Relaxed structures: Cmcm MgTi2O5(001) on Pm-3m BaSnO3(110)

4 cells of MgTi2O5(001) on 3 of BaSnO3(110), with [100] along [1-11]; the film is strained by +4.1% and −4.3% in the plane and +0.5% along its normal. The learned potential PET-MAD placed the film on the substrate, for up to three pairs of terminations. DFT then relaxed up to 6 Å on each side of the interface, with the rest of the substrate held and the rest of the film rigid, and the same atoms of each slab alone.

The interface (21 Ba, 16 Mg, 143 O, 21 Sn and 32 Ti atoms), relaxed in r2SCAN+rVV10:
233
Lattice="4.1233 5.8312 0 -8.2465 5.8312 0 0 0 53.76" pbc="T T F"
O -6.184 4.471 7.06
O -2.061 4.47 7.06
O 2.063 4.471 7.06
Ba -4.122 5.684 8.068
Ba 0.001 5.684 8.068
Ba -4.122 11.515 8.068
O 0.001 2.621 8.212
O -4.122 8.452 8.212
O 0.001 8.452 8.212
Sn -2.06 2.974 8.309
Sn 2.063 2.974 8.309
Sn -2.06 8.805 8.309
O -6.185 7.136 9.507
O -2.061 7.136 9.507
O 2.062 7.136 9.507
O -2.065 4.23 9.88
O 2.058 4.23 9.88
O -2.065 10.061 9.88
O -0.001 0.017 11.139
Sn -6.185 5.826 11.143
O -4.124 5.848 11.139
Sn -2.062 5.826 11.143
O -0.001 5.848 11.139
Sn 2.061 5.826 11.143
Ba -0.002 2.889 11.19
Ba -4.126 8.72 11.19
Ba -0.003 8.72 11.19
O -2.062 1.458 12.612
O -6.185 4.373 12.612
O -2.062 4.373 12.612
O 2.062 4.373 12.612
O -6.185 7.289 12.612
O -2.062 7.289 12.612
Ba 0 0 14.07
O -4.123 2.916 14.07
Sn -2.062 2.916 14.07
O 0 2.916 14.07
Sn 2.062 2.916 14.07
Ba -4.123 5.831 14.07
Ba 0 5.831 14.07
O -4.123 8.747 14.07
Sn -2.062 8.747 14.07
O -2.062 1.458 15.527
O -6.185 4.373 15.527
O -2.062 4.373 15.527
O 2.062 4.373 15.527
O -6.185 7.289 15.527
O -2.062 7.289 15.527
O 0 0 16.985
Ba -4.123 2.916 16.985
Ba 0 2.916 16.985
Sn -6.185 5.831 16.985
O -4.123 5.831 16.985
Sn -2.062 5.831 16.985
O 0 5.831 16.985
Sn 2.062 5.831 16.985
Ba -4.123 8.747 16.985
O -2.062 1.458 18.443
O -6.185 4.373 18.443
O -2.062 4.373 18.443
O 2.062 4.373 18.443
O -6.185 7.289 18.443
O -2.062 7.289 18.443
Ba 0 0 19.901
O -4.123 2.916 19.901
Sn -2.062 2.916 19.901
O 0 2.916 19.901
Sn 2.062 2.916 19.901
Ba -4.123 5.831 19.901
Ba 0 5.831 19.901
O -4.123 8.747 19.901
Sn -2.062 8.747 19.901
O -2.062 1.458 21.359
O -6.185 4.373 21.359
O -2.062 4.373 21.359
O 2.062 4.373 21.359
O -6.185 7.289 21.359
O -2.062 7.289 21.359
O 0.006 0.026 22.802
Ba 0.024 2.904 22.81
Sn -6.188 5.834 22.83
O -4.128 5.817 22.798
Sn -2.062 5.834 22.796
Sn 2.07 5.818 22.834
O 0.004 5.873 22.836
Ba -4.131 8.749 22.821
Ba -0.029 8.745 22.768
O 2.024 4.234 24.111
O -2.087 10.142 24.193
O -2.03 4.365 24.252
O -2.13 7.278 24.256
O -6.147 7.234 24.425
O 2.185 7.199 24.398
O 0.016 8.596 25.489
Sn -2.11 2.899 25.68
Ba -4.081 5.814 25.666
Sn -2.055 8.736 25.713
Sn 2.1 3.042 25.787
Ba -8.082 5.834 25.816
Ba -0.157 5.846 25.755
O -4.139 8.712 25.764
O 0.037 2.865 25.897
O 1.995 4.86 26.712
O -5.96 4.49 26.915
O -2.191 7.207 27.125
O -1.667 4.117 27.163
O -6.71 7.952 27.705
O -1.498 1.51 27.787
Ti -0.291 3.022 28.091
O -4.372 10.723 28.231
O -3.907 3.221 28.251
O -4.582 6.23 28.343
Ti 2.196 5.624 28.446
Ti -5.216 4.402 28.647
O 0.407 4.77 28.576
Ti -3.112 7.352 28.704
O -2.471 9.03 29.123
Ti -6.199 7.314 29.478
O -1.493 3.754 29.705
O 0.613 6.868 29.825
O -4.623 8.288 29.81
Ti -3.161 2.925 29.932
O -6.568 5.529 29.866
Ti -3.974 10.151 29.931
O 0.524 2.292 29.964
Ti -0.7 5.533 29.974
O -2.279 6.493 30.085
O 2.662 5.193 30.301
O -4.354 4.114 30.488
Mg -0.449 3.04 31.61
O -0.174 5.112 31.682
Mg 1.622 6.159 31.713
O -3.327 9.638 31.747
O -2.313 2.323 31.751
Mg -5.667 4.82 31.784
O -5.437 6.786 31.798
Mg -3.665 7.626 31.765
O 0.683 2.355 33.096
O -4.471 3.813 33.096
O 2.744 5.271 33.096
O -2.41 6.729 33.096
Ti -3.003 2.831 33.552
O -1.471 3.929 33.614
O -6.625 5.386 33.614
Ti -0.941 5.747 33.552
O 0.591 6.844 33.614
Ti -6.095 7.205 33.552
O -4.564 8.302 33.614
Ti -4.034 10.12 33.552
O -1.506 1.754 34.846
O 0.556 4.67 34.846
O -4.598 6.128 34.846
O -2.536 9.043 34.846
Ti 0.029 2.85 34.91
Ti -5.125 4.308 34.91
Ti 2.091 5.766 34.91
Ti -3.063 7.223 34.91
O -3.657 3.327 35.368
O -1.595 6.243 35.368
O -6.75 7.701 35.368
O -4.688 10.616 35.368
Mg -2.468 2.447 36.736
O -0.661 3.35 36.736
O -5.815 4.808 36.736
Mg -0.406 5.362 36.736
O 1.401 6.266 36.736
Mg -5.56 6.82 36.736
O -3.753 7.723 36.736
Mg -3.499 9.736 36.736
O -3.657 3.327 38.104
O -1.596 6.243 38.104
O -6.75 7.7 38.104
O -4.688 10.616 38.104
O -1.505 1.755 38.624
Ti 0.031 2.851 38.564
Ti -5.123 4.308 38.564
O 0.556 4.671 38.624
Ti 2.092 5.766 38.564
O -4.598 6.128 38.624
Ti -3.062 7.224 38.564
O -2.536 9.044 38.624
Ti -3.002 2.832 39.921
O -1.471 3.929 39.859
O -6.625 5.387 39.859
Ti -0.941 5.748 39.921
O 0.591 6.845 39.859
Ti -6.095 7.206 39.921
O -4.563 8.302 39.859
Ti -4.033 10.121 39.921
O 0.685 2.358 40.376
O -4.47 3.816 40.376
O 2.746 5.274 40.376
O -2.408 6.732 40.376
O -2.312 2.329 41.745
Mg -0.505 3.233 41.746
Mg -5.659 4.691 41.746
O -0.25 5.245 41.745
Mg 1.556 6.148 41.746
O -5.404 6.703 41.745
Mg -3.598 7.606 41.746
O -3.342 9.618 41.745
O 0.703 2.39 43.116
O -4.452 3.848 43.116
O 2.764 5.306 43.116
O -2.39 6.763 43.116
Ti -3.036 2.843 43.539
Ti -0.974 5.758 43.539
Ti -6.128 7.216 43.539
Ti -4.066 10.131 43.539
O -1.513 3.952 43.638
O -6.667 5.41 43.638
O 0.548 6.868 43.638
O -4.606 8.326 43.638
O -1.472 1.739 44.785
O 0.59 4.655 44.785
O -4.564 6.112 44.785
O -2.503 9.028 44.785
Ti 0.031 2.862 44.989
Ti -5.123 4.32 44.989
Ti 2.092 5.778 44.989
Ti -3.062 7.236 44.989
O -3.685 3.303 45.442
O -1.623 6.218 45.442
O -6.777 7.676 45.442
O -4.716 10.592 45.442
Mg -2.364 2.371 46.51
Mg -0.302 5.287 46.51
Mg -5.456 6.745 46.51
Mg -3.395 9.66 46.51
O -0.737 3.407 46.67
O -5.892 4.865 46.67
O 1.324 6.323 46.67
O -3.83 7.781 46.67

The strained slab of Cmcm MgTi2O5(001) alone (16 Mg, 80 O and 32 Ti atoms), relaxed in r2SCAN+rVV10:
128
Lattice="4.1233 5.8312 0 -8.2465 5.8312 0 0 0 32" pbc="T T F"
O -3.694 3.325 6.731
O -1.632 6.24 6.731
O -6.787 7.698 6.732
O -4.725 10.614 6.732
O -1.442 1.735 7.112
O 0.62 4.651 7.112
O -4.534 6.109 7.112
O -2.473 9.024 7.112
Ti 0.1 2.832 7.349
Ti -5.054 4.29 7.349
Ti 2.162 5.748 7.349
Ti -2.992 7.206 7.349
Ti -2.935 2.79 8.371
O -1.417 3.903 8.44
O -6.571 5.36 8.44
Ti -0.874 5.706 8.372
O 0.645 6.818 8.44
Ti -6.027 7.163 8.372
O -4.509 8.276 8.44
Ti -3.966 10.079 8.372
O 0.754 2.373 9.006
O -4.4 3.831 9.007
O 2.816 5.289 9.007
O -2.338 6.747 9.007
O -2.302 2.339 10.317
O -0.24 5.255 10.317
O -5.394 6.713 10.317
O -3.333 9.628 10.317
Mg -0.503 3.253 10.377
Mg -5.657 4.71 10.377
Mg 1.559 6.168 10.377
Mg -3.595 7.626 10.377
O 0.705 2.347 11.697
O -4.449 3.804 11.697
O 2.767 5.262 11.697
O -2.387 6.72 11.697
Ti -2.981 2.822 12.153
O -1.449 3.92 12.215
O -6.603 5.378 12.215
Ti -0.919 5.738 12.153
O 0.613 6.835 12.215
Ti -6.073 7.196 12.153
O -4.541 8.293 12.215
Ti -4.011 10.111 12.153
O -1.483 1.746 13.447
O 0.578 4.661 13.447
O -4.576 6.119 13.447
O -2.514 9.035 13.447
Ti 0.052 2.841 13.511
Ti -5.103 4.299 13.511
Ti 2.113 5.757 13.511
Ti -3.041 7.214 13.511
O -3.635 3.318 13.969
O -1.573 6.234 13.969
O -6.727 7.692 13.969
O -4.666 10.607 13.969
Mg -2.446 2.438 15.337
O -0.639 3.341 15.337
O -5.793 4.799 15.337
Mg -0.384 5.354 15.337
O 1.423 6.257 15.337
Mg -5.538 6.811 15.337
O -3.731 7.714 15.337
Mg -3.476 9.727 15.337
O -3.635 3.318 16.705
O -1.573 6.234 16.705
O -6.727 7.692 16.705
O -4.666 10.607 16.705
O -1.483 1.746 17.225
Ti 0.053 2.842 17.166
Ti -5.101 4.3 17.166
O 0.578 4.662 17.225
Ti 2.115 5.757 17.166
O -4.576 6.12 17.225
Ti -3.039 7.215 17.166
O -2.514 9.035 17.225
Ti -2.98 2.824 18.522
O -1.448 3.92 18.46
O -6.602 5.378 18.46
Ti -0.918 5.739 18.522
O 0.613 6.836 18.46
Ti -6.072 7.197 18.522
O -4.541 8.293 18.46
Ti -4.011 10.113 18.522
O 0.707 2.35 18.977
O -4.447 3.808 18.977
O 2.768 5.265 18.977
O -2.385 6.723 18.977
O -2.289 2.32 20.347
Mg -0.483 3.224 20.347
Mg -5.637 4.682 20.347
O -0.228 5.236 20.347
Mg 1.579 6.14 20.347
O -5.382 6.694 20.347
Mg -3.575 7.597 20.347
O -3.32 9.609 20.347
O 0.725 2.381 21.717
O -4.429 3.839 21.717
O 2.787 5.297 21.717
O -2.368 6.755 21.717
Ti -3.013 2.834 22.14
Ti -0.952 5.749 22.14
Ti -6.106 7.207 22.14
Ti -4.044 10.123 22.14
O -1.491 3.944 22.239
O -6.645 5.402 22.239
O 0.571 6.859 22.239
O -4.583 8.317 22.239
O -1.45 1.73 23.386
O 0.612 4.646 23.386
O -4.542 6.104 23.386
O -2.48 9.019 23.386
Ti 0.053 2.854 23.59
Ti -5.101 4.311 23.59
Ti 2.115 5.769 23.59
Ti -3.039 7.227 23.59
O -3.663 3.294 24.044
O -1.601 6.21 24.044
O -6.755 7.667 24.044
O -4.693 10.583 24.044
Mg -2.341 2.362 25.111
Mg -0.28 5.278 25.111
Mg -5.434 6.736 25.111
Mg -3.372 9.651 25.111
O -0.715 3.398 25.271
O -5.869 4.856 25.271
O 1.346 6.314 25.271
O -3.808 7.772 25.271

The interface (21 Ba, 16 Mg, 143 O, 21 Sn and 32 Ti atoms), relaxed in r2SCAN+rVV10:
233
Lattice="4.1233 5.8312 0 -8.2465 5.8312 0 0 0 53.76" pbc="T T F"
O -6.184 4.471 6.917
O -2.061 4.47 6.917
O 2.063 4.471 6.917
Ba -4.122 5.684 7.925
Ba 0.001 5.684 7.925
Ba -4.122 11.515 7.925
O 0.001 2.621 8.069
O -4.122 8.452 8.069
O 0.001 8.452 8.069
Sn -2.06 2.974 8.166
Sn 2.063 2.974 8.166
Sn -2.06 8.805 8.166
O -6.185 7.136 9.364
O -2.061 7.136 9.364
O 2.062 7.136 9.364
O -2.065 4.23 9.737
O 2.058 4.23 9.737
O -2.065 10.061 9.737
O -0.001 0.017 10.996
Ba -0.002 2.889 11.047
Sn -6.185 5.826 11
O -4.124 5.848 10.996
Sn -2.062 5.826 11
O -0.001 5.848 10.996
Sn 2.061 5.826 11
Ba -4.126 8.72 11.047
Ba -0.003 8.72 11.047
O -2.062 1.458 12.469
O -6.185 4.373 12.469
O -2.062 4.373 12.469
O 2.062 4.373 12.469
O -6.185 7.289 12.469
O -2.062 7.289 12.469
Ba 0 0 13.927
O -4.123 2.916 13.927
Sn -2.062 2.916 13.927
O 0 2.916 13.927
Sn 2.062 2.916 13.927
Ba -4.123 5.831 13.927
Ba 0 5.831 13.927
O -4.123 8.747 13.927
Sn -2.062 8.747 13.927
O -2.062 1.458 15.384
O -6.185 4.373 15.384
O -2.062 4.373 15.384
O 2.062 4.373 15.384
O -6.185 7.289 15.384
O -2.062 7.289 15.384
O 0 0 16.842
Ba -4.123 2.916 16.842
Ba 0 2.916 16.842
Sn -6.185 5.831 16.842
O -4.123 5.831 16.842
Sn -2.062 5.831 16.842
O 0 5.831 16.842
Sn 2.062 5.831 16.842
Ba -4.123 8.747 16.842
O -2.062 1.458 18.3
O -6.185 4.373 18.3
O -2.062 4.373 18.3
O 2.062 4.373 18.3
O -6.185 7.289 18.3
O -2.062 7.289 18.3
Ba 0 0 19.758
O -4.123 2.916 19.758
Sn -2.062 2.916 19.758
O 0 2.916 19.758
Sn 2.062 2.916 19.758
Ba -4.123 5.831 19.758
Ba 0 5.831 19.758
O -4.123 8.747 19.758
Sn -2.062 8.747 19.758
O -2.062 1.458 21.216
O -6.185 4.373 21.216
O -2.062 4.373 21.216
O 2.062 4.373 21.216
O -6.185 7.289 21.216
O -2.062 7.289 21.216
Ba -0.06 2.92 22.636
O -4.128 5.85 22.645
Ba -4.081 8.718 22.622
O 0.003 0.075 22.7
Sn -6.183 5.833 22.671
Sn -2.071 5.833 22.711
O 0.003 5.768 22.692
Sn 2.064 5.845 22.664
Ba -0.011 8.732 22.678
O -2.115 10.075 23.912
O -2.139 4.278 24.048
O 2.18 4.384 24.125
O -6.031 7.221 24.218
O -2.01 7.24 24.247
O 1.956 7.268 24.155
O 0.02 2.813 25.395
Sn 2.031 2.901 25.465
Sn -2.089 2.932 25.627
Ba 0.037 5.786 25.612
Sn -2.056 9.025 25.604
Ba -3.97 5.822 25.732
Ba 3.868 5.879 25.741
O -0.11 8.661 25.765
O -3.934 8.462 25.959
O -6.27 4.987 26.572
O -1.965 4.549 26.784
O -2.035 1.565 27.084
O 2.332 3.844 27.095
Mg -4.499 8.625 28.121
Mg -1.242 4.264 28.505
O 0.405 5.238 28.51
Mg -6.227 5.322 28.502
O -4.608 6.586 28.492
Mg 0.95 7.064 28.571
O -2.638 9.193 28.6
O -7.554 6.301 29.718
O -5.487 9.331 29.744
O -2.504 4.915 29.799
O -0.289 7.938 29.759
O -0.223 3.207 29.885
Ti 1.245 4.517 30.035
Ti -3.922 6.041 30.141
O 1.983 6.351 30.128
Ti -1.858 8.822 30.189
Ti -0.609 1.492 30.445
O -5.419 4.835 30.357
O -3.229 7.655 30.612
O -0.212 5.533 31.385
O -2.206 2.635 31.543
O -5.385 7.031 31.505
Ti -1.841 4.504 31.627
Ti -6.784 5.809 31.594
Ti 0.31 7.387 31.602
Ti -4.895 8.853 31.554
O -3.325 9.907 31.554
O 1.886 4.009 31.959
O 0.01 1.095 32.106
O -3.243 5.405 32.123
O -1.065 8.351 32.109
Mg -1.31 1.983 33.44
O -1.055 4.001 33.427
Mg 0.775 4.854 33.387
O -6.193 5.409 33.412
Mg -4.388 6.357 33.434
O 1.013 6.862 33.408
O -4.197 8.363 33.435
Mg -2.347 9.206 33.412
O -0.073 1.139 34.794
O 1.989 4.054 34.794
O -3.165 5.512 34.794
O -1.103 8.428 34.794
O -2.272 2.643 35.314
Ti -1.751 4.457 35.255
O -0.211 5.559 35.314
Ti -6.905 5.915 35.255
O -5.365 7.017 35.314
Ti 0.31 7.373 35.255
Ti -4.844 8.83 35.255
O -3.303 9.932 35.314
O -0.234 3.401 36.549
O -5.388 4.859 36.549
O 1.827 6.316 36.549
O -3.327 7.774 36.549
Ti -0.758 1.592 36.611
Ti 1.304 4.507 36.611
Ti -3.85 5.965 36.611
Ti -1.788 8.881 36.611
O -2.433 4.91 37.066
O -7.587 6.367 37.066
O -0.372 7.825 37.066
O -5.526 9.283 37.066
O -1.462 2.075 38.436
Mg -1.212 4.079 38.436
O 0.6 4.99 38.436
Mg -6.366 5.537 38.436
O -4.555 6.448 38.436
Mg 0.849 6.995 38.436
Mg -4.305 8.453 38.436
O -2.493 9.364 38.436
O -2.435 4.907 39.804
O -7.59 6.364 39.804
O -0.374 7.822 39.804
O -5.528 9.28 39.804
Ti -0.758 1.59 40.261
O -0.234 3.401 40.322
Ti 1.303 4.506 40.261
O -5.388 4.858 40.322
Ti -3.851 5.964 40.261
O 1.827 6.316 40.322
O -3.327 7.774 40.322
Ti -1.789 8.879 40.261
O -2.273 2.643 41.555
Ti -1.751 4.455 41.619
O -0.211 5.559 41.555
Ti -6.905 5.913 41.619
O -5.365 7.017 41.555
Ti 0.31 7.371 41.619
Ti -4.844 8.829 41.619
O -3.303 9.932 41.555
O -0.072 1.139 42.077
O 1.989 4.055 42.077
O -3.165 5.512 42.077
O -1.103 8.428 42.077
Mg -1.328 1.975 43.397
Mg 0.734 4.89 43.397
Mg -4.421 6.348 43.397
Mg -2.359 9.264 43.397
O -1.068 3.977 43.458
O -6.222 5.435 43.458
O 0.993 6.893 43.458
O -4.161 8.35 43.458
O -0.082 1.082 44.771
O 1.98 3.998 44.771
O -3.174 5.455 44.771
O -1.113 8.371 44.771
O -2.23 2.609 45.342
O -0.169 5.525 45.342
O -5.323 6.983 45.342
O -3.261 9.898 45.342
Ti -1.704 4.423 45.408
Ti -6.858 5.881 45.408
Ti 0.358 7.339 45.408
Ti -4.796 8.796 45.408
Ti -0.741 1.552 46.428
Ti 1.321 4.468 46.428
Ti -3.833 5.926 46.428
Ti -1.772 8.841 46.428
O -0.217 3.371 46.696
O -5.371 4.829 46.696
O 1.845 6.286 46.696
O -3.309 7.744 46.696
O -2.458 4.962 47.042
O -7.612 6.42 47.042
O -0.396 7.878 47.042
O -5.55 9.336 47.042

The strained slab of Cmcm MgTi2O5(001) alone (16 Mg, 80 O and 32 Ti atoms), relaxed in r2SCAN+rVV10:
128
Lattice="4.1233 5.8312 0 -8.2465 5.8312 0 0 0 32" pbc="T T F"
O -2.018 2.459 6.726
O 0.043 5.374 6.726
O -5.111 6.833 6.726
O -3.049 9.748 6.725
Mg -1.585 4.339 6.888
Mg -6.738 5.797 6.888
Mg 0.478 7.254 6.888
Mg -4.676 8.713 6.888
O 0.188 0.901 7.954
O 2.249 3.816 7.954
O -2.905 5.274 7.955
O -0.842 8.19 7.954
Ti -1.25 1.916 8.411
Ti 0.811 4.831 8.412
Ti -4.343 6.29 8.412
Ti -2.28 9.205 8.411
O -0.693 3.708 8.608
O -5.847 5.167 8.608
O 1.369 6.624 8.608
O -3.785 8.083 8.608
O -2.79 3.006 9.761
O -0.728 5.921 9.761
O -5.882 7.378 9.76
O -3.822 10.294 9.762
Ti -2.252 4.811 9.863
Ti -7.406 6.268 9.863
Ti -0.19 7.727 9.864
Ti -5.345 9.184 9.863
O -0.582 1.441 10.278
O 1.478 4.355 10.278
O -3.675 5.814 10.278
O -1.614 8.729 10.277
Mg -1.79 2.301 11.636
Mg 0.272 5.216 11.637
Mg -4.882 6.675 11.637
Mg -2.821 9.59 11.636
O -1.554 4.32 11.66
O -6.708 5.778 11.66
O 0.507 7.235 11.66
O -4.647 8.693 11.66
O -0.571 1.489 13.028
O 1.491 4.405 13.028
O -3.663 5.862 13.028
O -1.601 8.778 13.028
O -2.77 2.994 13.548
Ti -2.249 4.807 13.489
O -0.709 5.909 13.548
Ti -7.403 6.265 13.489
O -5.863 7.367 13.548
Ti -0.188 7.723 13.489
Ti -5.342 9.181 13.489
O -3.801 10.283 13.548
Ti -1.256 1.942 14.845
O -0.732 3.751 14.783
Ti 0.806 4.857 14.845
O -5.886 5.209 14.783
Ti -4.348 6.315 14.845
O 1.329 6.667 14.783
O -3.825 8.124 14.783
Ti -2.286 9.231 14.845
O 0.161 0.886 15.3
O 2.223 3.802 15.3
O -2.931 5.26 15.3
O -0.869 8.175 15.3
O -1.96 2.425 16.67
Mg -1.71 4.429 16.67
O 0.102 5.341 16.67
Mg -6.864 5.887 16.67
O -5.053 6.798 16.67
Mg 0.351 7.345 16.67
Mg -4.803 8.803 16.67
O -2.991 9.714 16.67
O 0.159 0.883 18.039
O 2.221 3.799 18.039
O -2.933 5.257 18.039
O -0.872 8.172 18.039
Ti -1.256 1.941 18.495
Ti 0.805 4.856 18.495
Ti -4.349 6.314 18.495
Ti -2.287 9.229 18.495
O -0.732 3.751 18.557
O -5.886 5.208 18.557
O 1.329 6.666 18.557
O -3.825 8.124 18.557
O -2.771 2.993 19.789
O -0.709 5.909 19.789
O -5.863 7.367 19.789
O -3.802 10.282 19.789
Ti -2.249 4.806 19.853
Ti -7.403 6.263 19.853
Ti -0.188 7.721 19.853
Ti -5.342 9.179 19.853
O -0.57 1.489 20.311
O 1.491 4.405 20.311
O -3.663 5.863 20.311
O -1.601 8.778 20.311
Mg -1.826 2.325 21.631
Mg 0.235 5.24 21.631
Mg -4.919 6.698 21.631
Mg -2.857 9.614 21.631
O -1.566 4.327 21.692
O -6.72 5.785 21.692
O 0.495 7.243 21.692
O -4.659 8.7 21.692
O -0.58 1.432 23.005
O 1.482 4.348 23.005
O -3.672 5.806 23.005
O -1.611 8.721 23.005
O -2.728 2.959 23.576
Ti -2.202 4.773 23.642
O -0.667 5.875 23.576
Ti -7.356 6.231 23.642
O -5.821 7.333 23.576
Ti -0.14 7.689 23.642
Ti -5.294 9.147 23.642
O -3.759 10.248 23.576
Ti -1.239 1.903 24.663
Ti 0.823 4.818 24.663
Ti -4.332 6.276 24.663
Ti -2.27 9.191 24.663
O -0.715 3.721 24.93
O -5.869 5.179 24.93
O 1.347 6.636 24.93
O -3.807 8.094 24.93
O 0.137 0.939 25.277
O 2.198 3.855 25.277
O -2.956 5.313 25.277
O -0.894 8.228 25.277
